Relaxed structures: Cmce Ga(100) on P63/mmc Ti(0001)

2 cells of Ga(100) on 9 of Ti(0001), with [011] along [11-20]; the film is strained by +0.6% and −2.0% in the plane and +1.0% along its normal. The learned potential PET-MAD placed the film on the substrate, for up to three pairs of terminations. DFT then relaxed up to 6 Å on each side of the interface, with the rest of the substrate held and the rest of the film rigid, and the same atoms of each slab alone.

The strained slab of Cmce Ga(100) alone (Ga48), relaxed in r2SCAN+rVV10:
48
Lattice="8.79 0 0 -4.395 7.6124 0 0 0 25.6" pbc="T T F"
Ga 6.15 1.12 7.265
Ga 1.975 1.501 7.266
Ga -0.408 2.37 7.266
Ga 4.206 2.751 7.264
Ga -0.443 4.926 7.266
Ga 4.173 5.307 7.266
Ga 1.789 6.176 7.266
Ga -2.386 6.557 7.264
Ga 2.872 0.264 9.507
Ga 7.668 0.961 9.507
Ga 2.691 2.907 9.508
Ga -1.302 3.603 9.51
Ga 5.069 4.07 9.507
Ga 1.076 4.767 9.507
Ga 4.888 6.713 9.508
Ga 0.895 7.409 9.51
Ga 6.024 1.052 11.721
Ga 1.968 1.641 11.717
Ga -0.401 2.227 11.717
Ga 4.333 2.814 11.719
Ga -0.569 4.859 11.721
Ga 4.166 5.447 11.717
Ga 1.796 6.033 11.717
Ga -2.259 6.62 11.719
Ga 2.879 0.332 13.897
Ga 7.617 0.926 13.896
Ga 2.744 2.936 13.906
Ga -1.311 3.532 13.907
Ga 5.076 4.138 13.897
Ga 1.024 4.732 13.896
Ga -3.849 6.743 13.906
Ga 0.886 7.338 13.907
Ga 5.964 0.974 16.136
Ga 2.008 1.735 16.141
Ga -0.435 2.129 16.132
Ga 4.401 2.894 16.129
Ga -0.628 4.78 16.136
Ga 4.206 5.541 16.141
Ga 1.762 5.935 16.132
Ga -2.192 6.7 16.129
Ga 2.914 0.508 18.391
Ga 7.481 0.809 18.393
Ga 2.886 3.065 18.391
Ga -1.338 3.362 18.39
Ga 5.112 4.314 18.391
Ga 0.889 4.615 18.393
Ga -3.707 6.871 18.391
Ga 0.86 7.168 18.39
